Relaxed structures: P41212 MgAs4(100) on P-3m1 HfS2(0001)

2 cells of MgAs4(100) on 15 of HfS2(0001), with [010] along [11-20]; the film is strained by +0.8% and −0.8% in the plane and −0.1% along its normal. The learned potential PET-MAD placed the film on the substrate, for up to three pairs of terminations. DFT then relaxed up to 6 Å on each side of the interface, with the rest of the substrate held and the rest of the film rigid, and the same atoms of each slab alone.

The interface (144 As, 60 Hf, 36 Mg and 120 S atoms), relaxed in r2SCAN+rVV10:
360
Lattice="-10.8895 0 0 5.4447 -15.7176 0 0 0 61.44" pbc="T T F"
S -3.631 -14.678 6.91
S -0.002 -14.678 6.91
S 3.628 -14.678 6.91
S -5.446 -11.534 6.91
S -1.817 -11.534 6.91
S 1.813 -11.534 6.91
S -7.261 -8.391 6.91
S -3.631 -8.391 6.91
S -0.002 -8.391 6.91
S -5.446 -5.247 6.91
S -1.817 -5.247 6.91
S 1.813 -5.247 6.91
S -7.261 -2.104 6.91
S -3.631 -2.104 6.91
S -0.002 -2.104 6.91
Hf -3.635 -12.588 8.346
Hf -0.005 -12.588 8.346
Hf 3.624 -12.588 8.346
Hf -5.45 -9.444 8.346
Hf -1.82 -9.444 8.346
Hf 1.809 -9.444 8.346
Hf -7.265 -6.301 8.346
Hf -3.635 -6.301 8.346
Hf -0.005 -6.301 8.346
Hf -9.08 -3.157 8.346
Hf -5.45 -3.157 8.346
Hf -1.82 -3.157 8.346
Hf -7.265 -0.014 8.346
Hf -3.635 -0.014 8.346
Hf -0.005 -0.014 8.346
S -5.448 -13.629 9.781
S -1.818 -13.629 9.781
S 1.811 -13.629 9.781
S -3.633 -10.486 9.781
S -0.003 -10.486 9.781
S 3.626 -10.486 9.781
S -5.448 -7.342 9.781
S -1.818 -7.342 9.781
S 1.811 -7.342 9.781
S -7.263 -4.199 9.781
S -3.633 -4.199 9.781
S -0.003 -4.199 9.781
S -9.078 -1.055 9.781
S -5.448 -1.055 9.781
S -1.818 -1.055 9.781
S -3.63 -14.67 12.792
S 0 -14.67 12.792
S 3.63 -14.67 12.792
S -5.445 -11.526 12.792
S -1.815 -11.526 12.792
S 1.815 -11.526 12.792
S -7.26 -8.383 12.792
S -3.63 -8.383 12.792
S 0 -8.383 12.792
S -5.445 -5.239 12.792
S -1.815 -5.239 12.792
S 1.815 -5.239 12.792
S -7.26 -2.096 12.792
S -3.63 -2.096 12.792
S 0 -2.096 12.792
Hf -3.63 -12.574 14.228
Hf 0 -12.574 14.228
Hf 3.63 -12.574 14.228
Hf -5.445 -9.431 14.228
Hf -1.815 -9.431 14.228
Hf 1.815 -9.431 14.228
Hf -7.26 -6.287 14.228
Hf -3.63 -6.287 14.228
Hf 0 -6.287 14.228
Hf -9.075 -3.144 14.228
Hf -5.445 -3.144 14.228
Hf -1.815 -3.144 14.228
Hf -7.26 0 14.228
Hf -3.63 0 14.228
Hf 0 0 14.228
S -5.445 -13.622 15.664
S -1.815 -13.622 15.664
S 1.815 -13.622 15.664
S -3.63 -10.478 15.664
S 0 -10.478 15.664
S 3.63 -10.478 15.664
S -5.445 -7.335 15.664
S -1.815 -7.335 15.664
S 1.815 -7.335 15.664
S -7.26 -4.191 15.664
S -3.63 -4.191 15.664
S 0 -4.191 15.664
S -9.075 -1.048 15.664
S -5.445 -1.048 15.664
S -1.815 -1.048 15.664
S -3.63 -14.67 18.677
S 0 -14.67 18.677
S 3.63 -14.67 18.677
S -5.445 -11.526 18.677
S -1.815 -11.526 18.677
S 1.815 -11.526 18.677
S -7.26 -8.383 18.677
S -3.63 -8.383 18.677
S 0 -8.383 18.677
S -5.445 -5.239 18.677
S -1.815 -5.239 18.677
S 1.815 -5.239 18.677
S -7.26 -2.096 18.677
S -3.63 -2.096 18.677
S 0 -2.096 18.677
Hf -3.63 -12.574 20.113
Hf 0 -12.574 20.113
Hf 3.63 -12.574 20.113
Hf -5.445 -9.431 20.113
Hf -1.815 -9.431 20.113
Hf 1.815 -9.431 20.113
Hf -7.26 -6.287 20.113
Hf -3.63 -6.287 20.113
Hf 0 -6.287 20.113
Hf -9.075 -3.144 20.113
Hf -5.445 -3.144 20.113
Hf -1.815 -3.144 20.113
Hf -7.26 0 20.113
Hf -3.63 0 20.113
Hf 0 0 20.113
S -5.445 -13.622 21.549
S -1.815 -13.622 21.549
S 1.815 -13.622 21.549
S -3.63 -10.478 21.549
S 0 -10.478 21.549
S 3.63 -10.478 21.549
S -5.445 -7.335 21.549
S -1.815 -7.335 21.549
S 1.815 -7.335 21.549
S -7.26 -4.191 21.549
S -3.63 -4.191 21.549
S 0 -4.191 21.549
S -9.075 -1.048 21.549
S -5.445 -1.048 21.549
S -1.815 -1.048 21.549
S -7.245 -8.405 24.526
S -3.648 -8.397 24.521
S 0.013 -8.415 24.488
S -9.07 -5.223 24.453
S -5.43 -5.235 24.461
S -1.819 -5.174 24.522
S -7.242 -2.015 24.467
S -3.605 -2.041 24.516
S -0.024 -2.049 24.509
S 0.012 -14.662 24.601
S -3.635 -14.633 24.58
S 3.638 -14.625 24.59
S -1.812 -11.561 24.576
S 1.824 -11.553 24.591
S -5.443 -11.533 24.608
Hf -9.053 -3.101 25.828
Hf -5.448 -3.127 25.824
Hf -1.809 -9.442 25.947
Hf -7.26 -6.286 25.901
Hf -3.628 -6.299 25.908
Hf 0.009 -6.312 25.865
Hf -5.448 -15.694 26.022
Hf -1.842 -15.668 26
Hf 1.854 -15.679 26.012
Hf -5.445 -9.418 26.013
Hf 1.819 -9.43 25.977
Hf -1.814 -3.08 25.959
Hf -3.632 -12.552 26.059
Hf 0.008 -12.562 26.052
Hf 3.637 -12.549 26.072
S -1.8 -7.307 27.301
S 1.8 -7.292 27.338
S -7.257 -4.142 27.309
S -0.006 -10.436 27.441
S -5.446 -7.272 27.389
S -3.672 -4.153 27.416
S 0.046 -4.166 27.395
S -9.069 -1.084 27.389
S -5.449 -1.094 27.44
S -1.815 -1.055 27.448
S -5.437 -13.624 27.501
S -1.813 -13.629 27.491
S 1.815 -13.626 27.501
S -7.267 -10.43 27.474
S -3.612 -10.432 27.459
Mg -4.921 -2.701 29.416
Mg 1.215 -3.542 29.685
As -8.138 -5.711 29.98
As -1.935 -6.397 30.218
As 0.045 -8.066 30.467
As -8.323 -1.457 30.514
As -2.973 -1.417 30.538
As -6.388 -4.371 30.991
As -5.348 -7.923 31.073
As -0.805 -4.491 31.268
As 1.774 -6.904 31.852
Mg -10.052 -0.008 32.024
Mg 0.834 -15.633 32.059
As -3.298 -7.12 32.123
As -6.067 -9.853 32.181
As -0.804 -9.563 32.2
As -0.934 -13.569 32.447
As -2.387 -2.909 32.359
As -7.68 -2.83 32.417
As 4.593 -13.568 32.497
As -5.25 -5.719 32.724
As 1.241 -10.743 32.914
As -4.047 -10.898 33.076
As 0.186 -5.624 33.145
As -5.718 -1.868 33.447
As -0.39 -1.912 33.391
As -2.621 -14.79 33.707
As 2.815 -14.724 33.691
Mg -6.971 -7.742 33.809
Mg -1.37 -7.699 34.046
As -0.059 -12.315 34.334
As -5.444 -12.396 34.446
Mg -9.549 -3.692 34.461
Mg -4.165 -3.74 34.5
As 2.371 -9.66 34.826
As -3.038 -9.666 34.936
As -1.342 -0.544 35.123
As -6.757 -0.55 35.179
As -7.964 -5.698 35.348
As -2.554 -5.693 35.368
As 1.771 -13.485 35.495
As -3.608 -13.567 35.555
As -4.865 -8.385 35.829
As 0.579 -8.385 35.829
As -8.66 -1.757 36.02
As -3.216 -1.757 36.02
As -6.187 -4.46 36.418
As -0.743 -4.46 36.418
Mg -2.024 -11.58 36.539
Mg 3.42 -11.58 36.539
Mg -4.747 -15.511 37.11
Mg 0.698 -15.511 37.11
As -3.465 -6.914 37.232
As 1.98 -6.914 37.232
As -5.938 -9.617 37.63
As -0.494 -9.617 37.63
As -7.588 -2.988 37.82
As -2.143 -2.988 37.82
As -0.921 -13.546 38.053
As 4.524 -13.546 38.053
As -5.277 -5.687 38.295
As 0.167 -5.687 38.295
As -4.056 -10.847 38.528
As 1.389 -10.847 38.528
As -5.705 -1.758 38.718
As -0.261 -1.758 38.718
As -2.734 -14.773 39.116
As 2.711 -14.773 39.116
Mg -6.897 -7.653 39.238
Mg -1.452 -7.653 39.238
Mg -4.174 -3.721 39.809
Mg 1.27 -3.721 39.809
As -5.456 -12.319 39.93
As -0.011 -12.319 39.93
As -2.983 -9.616 40.328
As 2.462 -9.616 40.328
As -6.778 -0.527 40.519
As -1.333 -0.527 40.519
As -8 -5.686 40.751
As -2.555 -5.686 40.751
As -3.643 -13.545 40.994
As 1.802 -13.545 40.994
As -4.865 -8.385 41.227
As 0.579 -8.385 41.227
As -8.66 -1.757 41.417
As -3.216 -1.757 41.417
As -6.187 -4.46 41.815
As -0.743 -4.46 41.815
Mg -2.024 -11.58 41.937
Mg 3.42 -11.58 41.937
Mg -4.747 -15.511 42.508
Mg 0.698 -15.511 42.508
As -3.465 -6.914 42.629
As 1.98 -6.914 42.629
As -5.938 -9.617 43.027
As -0.494 -9.617 43.027
As -7.588 -2.988 43.218
As -2.143 -2.988 43.218
As -0.921 -13.546 43.451
As 4.524 -13.546 43.451
As -5.277 -5.687 43.693
As 0.167 -5.687 43.693
As -4.056 -10.847 43.926
As 1.389 -10.847 43.926
As -5.705 -1.758 44.116
As -0.261 -1.758 44.116
As -2.734 -14.773 44.514
As 2.711 -14.773 44.514
Mg -6.897 -7.653 44.636
Mg -1.452 -7.653 44.636
Mg -4.174 -3.721 45.207
Mg 1.27 -3.721 45.207
As -5.456 -12.319 45.328
As -0.011 -12.319 45.328
As -2.983 -9.616 45.726
As 2.462 -9.616 45.726
As -6.778 -0.527 45.917
As -1.333 -0.527 45.917
As -8 -5.686 46.149
As -2.555 -5.686 46.149
As -3.643 -13.545 46.392
As 1.802 -13.545 46.392
As -4.865 -8.385 46.625
As 0.579 -8.385 46.625
As -8.66 -1.757 46.815
As -3.216 -1.757 46.815
As -6.187 -4.46 47.213
As -0.743 -4.46 47.213
Mg -2.024 -11.58 47.335
Mg 3.42 -11.58 47.335
Mg -4.747 -15.511 47.906
Mg 0.698 -15.511 47.906
As -3.465 -6.914 48.027
As 1.98 -6.914 48.027
As -5.938 -9.617 48.425
As -0.494 -9.617 48.425
As -7.588 -2.988 48.616
As -2.143 -2.988 48.616
As -0.921 -13.546 48.849
As 4.524 -13.546 48.849
As -5.25 -5.667 49.089
As 0.195 -5.667 49.089
As -4.045 -10.839 49.232
As 1.4 -10.839 49.232
As -5.728 -1.758 49.543
As -0.284 -1.758 49.543
As -2.715 -14.742 49.975
As 2.73 -14.742 49.975
Mg -6.85 -7.64 49.961
Mg -1.405 -7.64 49.961
Mg -4.184 -3.668 50.587
Mg 1.261 -3.668 50.587
As -5.348 -12.337 50.681
As 0.097 -12.337 50.681
As -3.031 -9.504 50.953
As 2.413 -9.504 50.953
As -6.693 -0.462 51.349
As -1.248 -0.462 51.349
As -8.064 -5.742 51.614
As -2.619 -5.742 51.614
As -3.618 -13.544 51.881
As 1.827 -13.544 51.881
As -5.032 -8.641 52.032
As 0.413 -8.641 52.032
As -8.687 -1.582 52.194
As -3.243 -1.582 52.194
Mg -1.917 -11.445 52.302
Mg 3.528 -11.445 52.302
As -6.095 -4.588 52.561
As -0.65 -4.588 52.561
As -8.172 -3.535 53.316
As -2.728 -3.535 53.316
As -3.693 -7.071 53.391
As 1.752 -7.071 53.391
As -5.664 -10.148 53.847
As -0.219 -10.148 53.847
Mg -6.821 -7.95 54.367
Mg -1.376 -7.95 54.367
As -5.355 -5.748 54.576
As 0.089 -5.748 54.576

The strained slab of P41212 MgAs4(100) alone (144 As and 36 Mg atoms), relaxed in r2SCAN+rVV10:
180
Lattice="-10.8895 0 0 5.4447 -15.7176 0 0 0 38.4" pbc="T T F"
As -8.156 -5.743 6.806
As -1.981 -6.504 7.018
Mg -9.611 -3.599 7.059
As -0.001 -8.134 7.346
Mg -5.708 -2.023 7.344
As -3.196 -1.333 7.425
As -8.322 -1.425 7.583
As -6.435 -4.49 7.969
As -5.41 -8.008 8.066
As -0.982 -4.517 8.103
As 1.704 -6.91 8.685
As -3.313 -7.17 8.991
Mg -4.602 -15.67 9.149
Mg 0.92 -15.528 9.202
As -6.058 -9.912 9.211
As -0.811 -9.535 9.186
As -2.537 -2.846 9.215
As -0.931 -13.552 9.464
As 4.609 -13.531 9.527
As -7.706 -2.909 9.47
As -5.227 -5.746 9.713
As 1.242 -10.721 9.888
As 0.145 -5.575 9.963
As -4.012 -10.91 10.1
As -0.478 -1.942 10.277
As -5.737 -1.888 10.452
As -2.613 -14.76 10.727
As 2.854 -14.674 10.75
Mg -6.962 -7.719 10.809
Mg -1.369 -7.683 10.971
As -0.057 -12.274 11.329
As -5.428 -12.373 11.474
Mg -4.164 -3.755 11.467
Mg 1.217 -3.707 11.47
As 2.365 -9.637 11.804
As -3.036 -9.626 11.925
As -1.344 -0.593 12.084
As -6.785 -0.559 12.173
As -8.01 -5.682 12.313
As -2.563 -5.703 12.327
As 1.745 -13.458 12.523
As -3.616 -13.569 12.579
As -4.894 -8.38 12.8
As 0.55 -8.38 12.8
As -8.69 -1.752 12.991
As -3.245 -1.752 12.991
As -6.216 -4.455 13.389
As -0.772 -4.455 13.389
Mg -2.053 -11.575 13.51
Mg 3.391 -11.575 13.51
Mg -4.776 -15.506 14.081
Mg 0.669 -15.506 14.081
As -3.494 -6.909 14.203
As 1.951 -6.909 14.203
As -5.967 -9.611 14.601
As -0.523 -9.611 14.601
As -7.617 -2.983 14.791
As -2.172 -2.983 14.791
As -0.95 -13.541 15.024
As 4.495 -13.541 15.024
As -5.306 -5.682 15.266
As 0.138 -5.682 15.266
As -4.084 -10.842 15.499
As 1.36 -10.842 15.499
As -5.734 -1.753 15.69
As -0.29 -1.753 15.69
As -2.763 -14.768 16.087
As 2.682 -14.768 16.087
Mg -6.926 -7.647 16.209
Mg -1.481 -7.647 16.209
Mg -4.203 -3.716 16.78
Mg 1.241 -3.716 16.78
As -5.485 -12.314 16.901
As -0.04 -12.314 16.901
As -3.012 -9.611 17.299
As 2.433 -9.611 17.299
As -6.807 -0.522 17.49
As -1.362 -0.522 17.49
As -8.029 -5.681 17.723
As -2.584 -5.681 17.723
As -3.672 -13.54 17.965
As 1.773 -13.54 17.965
As -4.894 -8.38 18.198
As 0.55 -8.38 18.198
As -8.69 -1.752 18.389
As -3.245 -1.752 18.389
As -6.216 -4.455 18.787
As -0.772 -4.455 18.787
Mg -2.053 -11.575 18.908
Mg 3.391 -11.575 18.908
Mg -4.776 -15.506 19.479
Mg 0.669 -15.506 19.479
As -3.494 -6.909 19.601
As 1.951 -6.909 19.601
As -5.967 -9.611 19.998
As -0.523 -9.611 19.998
As -7.617 -2.983 20.189
As -2.172 -2.983 20.189
As -0.95 -13.541 20.422
As 4.495 -13.541 20.422
As -5.306 -5.682 20.664
As 0.138 -5.682 20.664
As -4.084 -10.842 20.897
As 1.36 -10.842 20.897
As -5.734 -1.753 21.087
As -0.29 -1.753 21.087
As -2.763 -14.768 21.485
As 2.682 -14.768 21.485
Mg -6.926 -7.647 21.607
Mg -1.481 -7.647 21.607
Mg -4.203 -3.716 22.178
Mg 1.241 -3.716 22.178
As -5.485 -12.314 22.299
As -0.04 -12.314 22.299
As -3.012 -9.611 22.697
As 2.433 -9.611 22.697
As -6.807 -0.522 22.888
As -1.362 -0.522 22.888
As -8.029 -5.681 23.12
As -2.584 -5.681 23.12
As -3.672 -13.54 23.363
As 1.773 -13.54 23.363
As -4.894 -8.38 23.596
As 0.55 -8.38 23.596
As -8.69 -1.752 23.786
As -3.245 -1.752 23.786
As -6.216 -4.455 24.184
As -0.772 -4.455 24.184
Mg -2.053 -11.575 24.306
Mg 3.391 -11.575 24.306
Mg -4.776 -15.506 24.877
Mg 0.669 -15.506 24.877
As -3.494 -6.909 24.998
As 1.951 -6.909 24.998
As -5.967 -9.611 25.396
As -0.523 -9.611 25.396
As -7.617 -2.983 25.587
As -2.172 -2.983 25.587
As -0.95 -13.541 25.82
As 4.495 -13.541 25.82
As -5.279 -5.662 26.06
As 0.166 -5.662 26.06
As -4.074 -10.834 26.203
As 1.371 -10.834 26.203
As -5.757 -1.752 26.514
As -0.313 -1.752 26.514
As -2.744 -14.737 26.946
As 2.701 -14.737 26.946
Mg -6.879 -7.635 26.932
Mg -1.434 -7.635 26.932
Mg -4.213 -3.663 27.558
Mg 1.232 -3.663 27.558
As -5.377 -12.332 27.652
As 0.068 -12.332 27.652
As -3.06 -9.499 27.924
As 2.384 -9.499 27.924
As -6.722 -0.456 28.32
As -1.277 -0.456 28.32
As -8.093 -5.737 28.585
As -2.648 -5.737 28.585
As -3.647 -13.539 28.852
As 1.798 -13.539 28.852
As -5.061 -8.636 29.003
As 0.384 -8.636 29.003
As -8.716 -1.576 29.165
As -3.272 -1.576 29.165
Mg -1.946 -11.44 29.273
Mg 3.499 -11.44 29.273
As -6.124 -4.583 29.532
As -0.679 -4.583 29.532
As -8.201 -3.53 30.287
As -2.757 -3.53 30.287
As -3.722 -7.066 30.362
As 1.723 -7.066 30.362
As -5.693 -10.143 30.819
As -0.248 -10.143 30.819
Mg -6.85 -7.945 31.338
Mg -1.405 -7.945 31.338
As -5.384 -5.743 31.547
As 0.06 -5.743 31.547

The interface (144 As, 60 Hf, 36 Mg and 120 S atoms), relaxed in r2SCAN+rVV10:
360
Lattice="-10.8895 0 0 5.4447 -15.7176 0 0 0 64" pbc="T T F"
S -3.631 -14.678 7.702
S -0.002 -14.678 7.702
S 3.628 -14.678 7.702
S -5.446 -11.534 7.702
S -1.817 -11.534 7.702
S 1.813 -11.534 7.702
S -7.261 -8.391 7.702
S -3.631 -8.391 7.702
S -0.002 -8.391 7.702
S -5.446 -5.247 7.702
S -1.817 -5.247 7.702
S 1.813 -5.247 7.702
S -7.261 -2.104 7.702
S -3.631 -2.104 7.702
S -0.002 -2.104 7.702
Hf -3.635 -12.588 9.138
Hf -0.005 -12.588 9.138
Hf 3.624 -12.588 9.138
Hf -5.45 -9.444 9.138
Hf -1.82 -9.444 9.138
Hf 1.809 -9.444 9.138
Hf -7.265 -6.301 9.138
Hf -3.635 -6.301 9.138
Hf -0.005 -6.301 9.138
Hf -9.08 -3.157 9.138
Hf -5.45 -3.157 9.138
Hf -1.82 -3.157 9.138
Hf -7.265 -0.014 9.138
Hf -3.635 -0.014 9.138
Hf -0.005 -0.014 9.138
S -5.448 -13.629 10.573
S -1.818 -13.629 10.573
S 1.811 -13.629 10.573
S -3.633 -10.486 10.573
S -0.003 -10.486 10.573
S 3.626 -10.486 10.573
S -5.448 -7.342 10.573
S -1.818 -7.342 10.573
S 1.811 -7.342 10.573
S -7.263 -4.199 10.573
S -3.633 -4.199 10.573
S -0.003 -4.199 10.573
S -9.078 -1.055 10.573
S -5.448 -1.055 10.573
S -1.818 -1.055 10.573
S -3.63 -14.67 13.584
S 0 -14.67 13.584
S 3.63 -14.67 13.584
S -5.445 -11.526 13.584
S -1.815 -11.526 13.584
S 1.815 -11.526 13.584
S -7.26 -8.383 13.584
S -3.63 -8.383 13.584
S 0 -8.383 13.584
S -5.445 -5.239 13.584
S -1.815 -5.239 13.584
S 1.815 -5.239 13.584
S -7.26 -2.096 13.584
S -3.63 -2.096 13.584
S 0 -2.096 13.584
Hf -3.63 -12.574 15.02
Hf 0 -12.574 15.02
Hf 3.63 -12.574 15.02
Hf -5.445 -9.431 15.02
Hf -1.815 -9.431 15.02
Hf 1.815 -9.431 15.02
Hf -7.26 -6.287 15.02
Hf -3.63 -6.287 15.02
Hf 0 -6.287 15.02
Hf -9.075 -3.144 15.02
Hf -5.445 -3.144 15.02
Hf -1.815 -3.144 15.02
Hf -7.26 0 15.02
Hf -3.63 0 15.02
Hf 0 0 15.02
S -5.445 -13.622 16.456
S -1.815 -13.622 16.456
S 1.815 -13.622 16.456
S -3.63 -10.478 16.456
S 0 -10.478 16.456
S 3.63 -10.478 16.456
S -5.445 -7.335 16.456
S -1.815 -7.335 16.456
S 1.815 -7.335 16.456
S -7.26 -4.191 16.456
S -3.63 -4.191 16.456
S 0 -4.191 16.456
S -9.075 -1.048 16.456
S -5.445 -1.048 16.456
S -1.815 -1.048 16.456
S -3.63 -14.67 19.469
S 0 -14.67 19.469
S 3.63 -14.67 19.469
S -5.445 -11.526 19.469
S -1.815 -11.526 19.469
S 1.815 -11.526 19.469
S -7.26 -8.383 19.469
S -3.63 -8.383 19.469
S 0 -8.383 19.469
S -5.445 -5.239 19.469
S -1.815 -5.239 19.469
S 1.815 -5.239 19.469
S -7.26 -2.096 19.469
S -3.63 -2.096 19.469
S 0 -2.096 19.469
Hf -3.63 -12.574 20.905
Hf 0 -12.574 20.905
Hf 3.63 -12.574 20.905
Hf -5.445 -9.431 20.905
Hf -1.815 -9.431 20.905
Hf 1.815 -9.431 20.905
Hf -7.26 -6.287 20.905
Hf -3.63 -6.287 20.905
Hf 0 -6.287 20.905
Hf -9.075 -3.144 20.905
Hf -5.445 -3.144 20.905
Hf -1.815 -3.144 20.905
Hf -7.26 0 20.905
Hf -3.63 0 20.905
Hf 0 0 20.905
S -5.445 -13.622 22.341
S -1.815 -13.622 22.341
S 1.815 -13.622 22.341
S -3.63 -10.478 22.341
S 0 -10.478 22.341
S 3.63 -10.478 22.341
S -5.445 -7.335 22.341
S -1.815 -7.335 22.341
S 1.815 -7.335 22.341
S -7.26 -4.191 22.341
S -3.63 -4.191 22.341
S 0 -4.191 22.341
S -9.075 -1.048 22.341
S -5.445 -1.048 22.341
S -1.815 -1.048 22.341
S -5.468 -11.617 25.29
S -1.853 -11.579 25.323
S 1.784 -11.593 25.311
S -7.296 -8.402 25.277
S -3.655 -8.418 25.282
S -0.03 -8.43 25.319
S -3.665 -14.775 25.358
S -0.021 -14.787 25.353
S 3.6 -14.776 25.365
S -5.465 -5.281 25.362
S -1.83 -5.27 25.38
S 1.769 -5.289 25.378
S -7.29 -2.182 25.402
S -3.655 -2.168 25.41
S -0.024 -2.175 25.409
Hf -5.478 -9.471 26.636
Hf -3.657 -12.67 26.736
Hf -0.031 -12.689 26.708
Hf 3.599 -12.657 26.731
Hf -1.862 -9.438 26.703
Hf 1.808 -9.449 26.692
Hf -0.042 -6.361 26.84
Hf -7.289 -6.325 26.79
Hf -3.639 -6.345 26.804
Hf -9.107 -3.225 26.849
Hf -5.466 -3.219 26.839
Hf -1.84 -3.223 26.845
Hf -7.293 -0.089 26.823
Hf -3.651 -0.079 26.849
Hf -0.031 -0.08 26.832
S -0.016 -10.538 28.149
S -5.472 -13.655 28.214
S -1.843 -13.662 28.191
S 1.779 -13.645 28.218
S -3.712 -10.53 28.208
S 3.625 -10.53 28.164
S -1.859 -7.454 28.231
S -5.473 -7.445 28.178
S 1.807 -7.447 28.227
S -7.283 -4.285 28.286
S -3.658 -4.282 28.284
S -0.03 -4.278 28.299
S -9.101 -1.107 28.283
S -5.48 -1.108 28.283
S -1.841 -1.104 28.29
Mg -5.48 -10.394 30.29
Mg -0.045 -10.418 30.636
As -6.92 -8.259 30.983
As -1.505 -8.26 31.051
As 4.269 -12.61 31.297
As -1.234 -12.643 31.382
As -3.285 -9.654 31.838
As 2.233 -9.645 31.832
As -4.753 -13.831 32.326
As 0.671 -13.849 32.359
Mg -6.18 -6.659 32.934
Mg -0.721 -6.651 32.983
As -2.032 -11.304 33.219
As 3.459 -11.32 33.171
As -4.53 -8.614 33.634
As 0.945 -8.628 33.62
As -4.928 -4.532 33.96
As 0.53 -4.523 33.965
As -0.549 -15.094 34.077
As 4.89 -15.059 34.051
As -3.873 -12.557 34.227
As 1.615 -12.549 34.207
As -9.829 -0.887 34.544
As -8.172 -7.351 34.619
As -2.735 -7.361 34.622
As -4.37 -0.914 34.567
As -6.846 -3.414 35.02
As -1.399 -3.412 35.014
Mg -5.517 -10.607 35.168
Mg -0.047 -10.608 35.173
Mg -2.796 -14.472 35.775
Mg 2.643 -14.468 35.777
As -4.156 -5.82 35.883
As 1.29 -5.821 35.885
As -7.053 -8.627 36.33
As -1.605 -8.628 36.332
As -5.447 -2.023 36.485
As -0.001 -2.008 36.469
As -1.174 -12.526 36.71
As 4.269 -12.526 36.713
As -7.728 -4.662 36.926
As -2.283 -4.657 36.92
As -3.511 -9.837 37.184
As 1.934 -9.837 37.184
As -7.306 -0.748 37.374
As -1.861 -0.748 37.374
As -4.833 -13.762 37.772
As 0.612 -13.762 37.772
Mg -6.114 -6.642 37.894
Mg -0.67 -6.642 37.894
Mg -8.837 -2.711 38.465
Mg -3.393 -2.711 38.465
As -2.11 -11.309 38.586
As 3.335 -11.309 38.586
As -4.584 -8.606 38.984
As 0.861 -8.606 38.984
As -0.789 -15.234 39.175
As 4.656 -15.234 39.175
As -5.011 -4.676 39.407
As 0.433 -4.676 39.407
As -3.923 -12.535 39.65
As 1.522 -12.535 39.65
As -8.146 -7.376 39.882
As -2.701 -7.376 39.882
As -9.796 -0.747 40.073
As -4.351 -0.747 40.073
As -6.824 -3.449 40.471
As -1.379 -3.449 40.471
Mg -5.542 -10.57 40.592
Mg -0.097 -10.57 40.592
Mg -2.82 -14.501 41.164
Mg 2.625 -14.501 41.164
As -4.101 -5.904 41.285
As 1.343 -5.904 41.285
As -7.073 -8.606 41.683
As -1.628 -8.606 41.683
As -5.423 -1.978 41.874
As 0.021 -1.978 41.874
As -1.201 -12.536 42.106
As 4.244 -12.536 42.106
As -7.733 -4.677 42.349
As -2.288 -4.677 42.349
As -3.511 -9.837 42.582
As 1.934 -9.837 42.582
As -7.306 -0.748 42.772
As -1.861 -0.748 42.772
As -4.833 -13.762 43.17
As 0.612 -13.762 43.17
Mg -6.114 -6.642 43.291
Mg -0.67 -6.642 43.291
Mg -8.837 -2.711 43.862
Mg -3.393 -2.711 43.862
As -2.11 -11.309 43.984
As 3.335 -11.309 43.984
As -4.584 -8.606 44.382
As 0.861 -8.606 44.382
As -0.789 -15.234 44.573
As 4.656 -15.234 44.573
As -5.011 -4.676 44.805
As 0.433 -4.676 44.805
As -3.923 -12.535 45.048
As 1.522 -12.535 45.048
As -8.146 -7.376 45.28
As -2.701 -7.376 45.28
As -9.796 -0.747 45.471
As -4.351 -0.747 45.471
As -6.824 -3.449 45.869
As -1.379 -3.449 45.869
Mg -5.542 -10.57 45.99
Mg -0.097 -10.57 45.99
Mg -2.82 -14.501 46.562
Mg 2.625 -14.501 46.562
As -4.101 -5.904 46.683
As 1.343 -5.904 46.683
As -7.073 -8.606 47.081
As -1.628 -8.606 47.081
As -5.423 -1.978 47.272
As 0.021 -1.978 47.272
As -1.201 -12.536 47.504
As 4.244 -12.536 47.504
As -7.733 -4.677 47.746
As -2.288 -4.677 47.746
As -3.511 -9.837 47.98
As 1.934 -9.837 47.98
As -7.306 -0.748 48.17
As -1.861 -0.748 48.17
As -4.833 -13.762 48.568
As 0.612 -13.762 48.568
Mg -6.114 -6.642 48.689
Mg -0.67 -6.642 48.689
Mg -8.837 -2.711 49.26
Mg -3.393 -2.711 49.26
As -2.11 -11.309 49.382
As 3.335 -11.309 49.382
As -4.584 -8.606 49.78
As 0.861 -8.606 49.78
As -0.789 -15.234 49.97
As 4.656 -15.234 49.97
As -5.011 -4.676 50.203
As 0.433 -4.676 50.203
As -3.901 -12.534 50.431
As 1.543 -12.534 50.431
As -8.148 -7.381 50.688
As -2.704 -7.381 50.688
As -9.774 -0.717 50.804
As -4.329 -0.717 50.804
As -6.889 -3.507 51.232
As -1.444 -3.507 51.232
Mg -5.478 -10.591 51.418
Mg -0.033 -10.591 51.418
Mg -2.79 -14.44 51.972
Mg 2.655 -14.44 51.972
As -4.134 -5.928 52.111
As 1.311 -5.928 52.111
As -7.156 -8.669 52.469
As -1.711 -8.669 52.469
As -5.471 -1.987 52.501
As -0.026 -1.987 52.501
As -1.141 -12.527 52.941
As 4.303 -12.527 52.941
As -7.726 -4.731 53.154
As -2.281 -4.731 53.154
As -3.511 -9.893 53.271
As 1.934 -9.893 53.271
As -7.241 -0.724 53.466
As -1.796 -0.724 53.466
As -4.773 -13.775 53.938
As 0.672 -13.775 53.938
Mg -8.939 -2.567 54.223
Mg -3.494 -2.567 54.223
As -2.152 -11.246 54.76
As 3.292 -11.246 54.76
As -0.524 -15.49 55.303
As 4.92 -15.49 55.303
As -3.936 -12.513 55.837
As 1.509 -12.513 55.837
Mg -2.927 -14.906 56.24
Mg 2.518 -14.906 56.24
As -9.877 -1.282 56.33
As -4.433 -1.282 56.33
